Relaxed structures: Fm-3m Pt(111) on P42/mnm GeO2(100)

10 cells of Pt(111) on 5 of GeO2(100), with [21-3] along [012]; the film is strained by −1.6% and −4.1% in the plane and +4.0% along its normal. The learned potential PET-MAD placed the film on the substrate, for up to three pairs of terminations. DFT then relaxed up to 6 Å on each side of the interface, with the rest of the substrate held and the rest of the film rigid, and the same atoms of each slab alone.

The interface (Ge40O80Pt60), relaxed in r2SCAN+rVV10:
180
Lattice="-5.7505 4.3996 0 -2.8753 -8.7991 0 0 0 44.8" pbc="T T F"
O -2.876 -7.196 6.815
O -5.751 -2.797 6.815
O -2.876 -2.797 6.815
O -5.751 1.603 6.815
O -2.876 1.603 6.815
Ge -4.314 -6.675 7.787
Ge -7.189 -2.275 7.787
Ge -4.314 -2.275 7.787
Ge -1.438 -2.275 7.787
Ge -4.314 2.125 7.787
O -5.75 -5.596 8.558
O -2.875 -5.596 8.558
O -5.75 -1.196 8.558
O -2.875 -1.196 8.558
O -5.75 3.203 8.558
O -7.188 -3.476 9.172
O -4.313 -3.476 9.172
O -1.438 -3.476 9.172
O -4.313 0.923 9.172
O -1.438 0.923 9.172
Ge -2.875 -8.797 9.986
Ge -5.75 -4.397 9.986
Ge -2.875 -4.397 9.986
Ge -5.75 0.002 9.986
Ge -2.875 0.002 9.986
O -7.188 -5.254 10.83
O -4.312 -5.254 10.83
O -7.188 -0.855 10.83
O -4.312 -0.855 10.83
O -1.437 -0.855 10.83
O -2.875 -7.454 11.337
O -5.751 -3.055 11.337
O -2.875 -3.055 11.337
O -5.751 1.345 11.337
O -2.875 1.345 11.337
Ge -4.313 -6.599 12.188
Ge -7.188 -2.2 12.188
Ge -4.313 -2.2 12.188
Ge -1.438 -2.2 12.188
Ge -4.313 2.2 12.188
O -5.75 -5.744 13.044
O -2.875 -5.744 13.044
O -5.75 -1.344 13.044
O -2.875 -1.344 13.044
O -5.75 3.055 13.044
O -7.188 -3.544 13.533
O -4.313 -3.544 13.533
O -1.438 -3.544 13.533
O -4.313 0.856 13.533
O -1.438 0.856 13.533
Ge -5.75 -4.4 14.388
Ge -2.875 -4.4 14.388
Ge -5.75 0 14.388
Ge -2.875 0 14.388
Ge 0 0 14.388
O -7.188 -5.255 15.244
O -4.313 -5.255 15.244
O -7.188 -0.856 15.244
O -4.313 -0.856 15.244
O -1.438 -0.856 15.244
O -2.875 -7.455 15.732
O -5.75 -3.055 15.732
O -2.875 -3.055 15.732
O -5.75 1.344 15.732
O -2.875 1.344 15.732
Ge -4.313 -6.599 16.588
Ge -7.188 -2.2 16.588
Ge -4.313 -2.2 16.588
Ge -1.438 -2.2 16.588
Ge -4.313 2.2 16.588
O -5.75 -5.744 17.444
O -2.875 -5.744 17.444
O -5.75 -1.344 17.444
O -2.875 -1.344 17.444
O -5.75 3.055 17.444
O -7.188 -3.544 17.932
O -4.313 -3.544 17.932
O -1.438 -3.544 17.932
O -4.313 0.856 17.932
O -1.438 0.856 17.932
Ge -5.75 -4.4 18.788
Ge -2.875 -4.4 18.788
Ge -5.75 0 18.788
Ge -2.875 0 18.788
Ge 0 0 18.788
O -7.184 -5.291 19.629
O -4.309 -5.284 19.623
O -7.2 -0.864 19.594
O -1.441 -0.863 19.637
O -4.306 -0.848 19.617
O -5.737 -3.064 20.128
O -2.851 -7.479 20.155
O -2.887 -3.031 20.18
O -5.766 1.303 20.177
O -2.869 1.285 20.183
Ge -7.14 -2.15 20.948
Ge -4.294 -6.649 20.982
Ge -1.466 -2.178 21.009
Ge -4.343 -2.08 21.022
Ge -4.313 2.116 21.011
O -5.731 -5.735 21.778
O -2.881 -5.692 21.755
O -5.797 -1.223 21.755
O -5.712 3.088 21.757
O -2.869 -1.247 21.903
O -4.331 -3.424 22.329
O -7.165 -3.402 22.383
O -1.489 -3.378 22.487
O -1.381 0.987 22.483
O -4.329 0.953 22.552
Ge -5.732 -4.436 23.025
Ge -2.907 -4.436 23.04
Ge -5.692 4.354 23.045
Ge -2.923 -0.098 23.469
Ge -5.808 0.185 23.543
O -4.615 -1.172 23.947
O -7.076 -5.093 24.023
O -1.15 -0.87 24.046
O -4.342 -4.989 24.072
O -7.391 -0.808 24.052
Pt -3.095 0.353 25.905
Pt -5.71 1.13 25.851
Pt -5.003 -1.493 26.013
Pt -6.63 -5.881 26.081
Pt -1.908 -5.031 26.15
Pt -4.577 -4.138 26.143
Pt -2.536 -2.427 26.111
Pt -0.628 -0.648 26.123
Pt -3.937 -6.795 26.163
Pt -7.147 -3.237 26.192
Pt -4.869 -2.794 28.378
Pt -2.86 -1.026 28.443
Pt -5.422 -0.157 28.406
Pt -3.42 1.61 28.355
Pt -6.012 2.456 28.413
Pt -3.695 -8.113 28.485
Pt -4.287 -5.444 28.529
Pt -6.864 -4.578 28.53
Pt -2.257 -3.697 28.473
Pt -7.459 -1.917 28.51
Pt -4.054 -6.773 30.846
Pt -6.637 -5.906 30.843
Pt -2.041 -5.007 30.834
Pt -4.633 -4.116 30.832
Pt -2.612 -2.364 30.829
Pt -5.194 -1.498 30.791
Pt -0.6 -0.618 30.836
Pt -3.196 0.275 30.781
Pt -5.776 1.14 30.793
Pt -7.214 -3.253 30.856
Pt -4.593 -5.526 33.199
Pt -7.181 -4.646 33.199
Pt -2.58 -3.767 33.199
Pt -5.168 -2.887 33.199
Pt -7.756 -2.007 33.199
Pt -3.155 -1.127 33.199
Pt -5.743 -0.247 33.199
Pt -1.143 0.633 33.199
Pt -3.73 1.513 33.199
Pt -6.318 2.393 33.199
Pt -5.076 -6.99 35.544
Pt -3.063 -5.231 35.544
Pt -5.651 -4.351 35.544
Pt -8.238 -3.471 35.544
Pt -3.638 -2.591 35.544
Pt -6.226 -1.711 35.544
Pt -1.625 -0.831 35.544
Pt -4.213 0.049 35.544
Pt -6.801 0.929 35.544
Pt -4.788 2.689 35.544
Pt -3.548 -6.687 37.935
Pt -6.136 -5.807 37.935
Pt -4.123 -4.048 37.935
Pt -6.711 -3.168 37.935
Pt -2.111 -2.288 37.935
Pt -4.698 -1.408 37.935
Pt -7.286 -0.528 37.935
Pt -2.686 0.352 37.935
Pt -5.273 1.232 37.935
Pt -5.848 3.872 37.935

The strained slab of Fm-3m Pt(111) alone (Pt60), relaxed in r2SCAN+rVV10:
60
Lattice="-5.7505 4.3996 0 -2.8753 -8.7991 0 0 0 25.6" pbc="T T F"
Pt -3.669 -6.686 6.93
Pt -6.257 -5.806 6.929
Pt -1.656 -4.926 6.929
Pt -4.244 -4.046 6.929
Pt -6.832 -3.167 6.929
Pt -2.231 -2.287 6.929
Pt -4.819 -1.407 6.929
Pt -0.219 -0.527 6.929
Pt -2.807 0.353 6.929
Pt -5.394 1.233 6.929
Pt -3.653 -8.064 9.3
Pt -4.228 -5.425 9.3
Pt -6.815 -4.545 9.3
Pt -2.215 -3.665 9.3
Pt -4.803 -2.785 9.3
Pt -7.39 -1.905 9.3
Pt -2.79 -1.025 9.3
Pt -5.378 -0.145 9.3
Pt -3.365 1.615 9.3
Pt -5.953 2.495 9.3
Pt -4.093 -6.775 11.649
Pt -2.08 -5.015 11.649
Pt -4.668 -4.135 11.649
Pt -7.256 -3.255 11.649
Pt -2.655 -2.375 11.649
Pt -5.243 -1.495 11.649
Pt -0.643 -0.615 11.649
Pt -3.23 0.265 11.649
Pt -5.818 1.144 11.649
Pt -3.805 2.904 11.649
Pt -4.615 -5.509 14.011
Pt -7.203 -4.629 14.011
Pt -2.603 -3.749 14.011
Pt -5.191 -2.869 14.011
Pt -7.778 -1.989 14.011
Pt -3.178 -1.109 14.011
Pt -5.766 -0.229 14.011
Pt -1.165 0.65 14.011
Pt -3.753 1.53 14.011
Pt -6.341 2.41 14.011
Pt -5.098 -6.973 16.357
Pt -3.086 -5.213 16.357
Pt -5.673 -4.333 16.357
Pt -8.261 -3.453 16.357
Pt -3.661 -2.573 16.357
Pt -6.248 -1.694 16.357
Pt -1.648 -0.814 16.357
Pt -4.236 0.066 16.357
Pt -6.824 0.946 16.357
Pt -4.811 2.706 16.357
Pt -3.571 -6.67 18.747
Pt -6.159 -5.79 18.747
Pt -4.146 -4.03 18.747
Pt -6.734 -3.15 18.747
Pt -2.133 -2.27 18.747
Pt -4.721 -1.39 18.747
Pt -7.309 -0.511 18.747
Pt -2.708 0.369 18.747
Pt -5.296 1.249 18.747
Pt -5.871 3.889 18.747
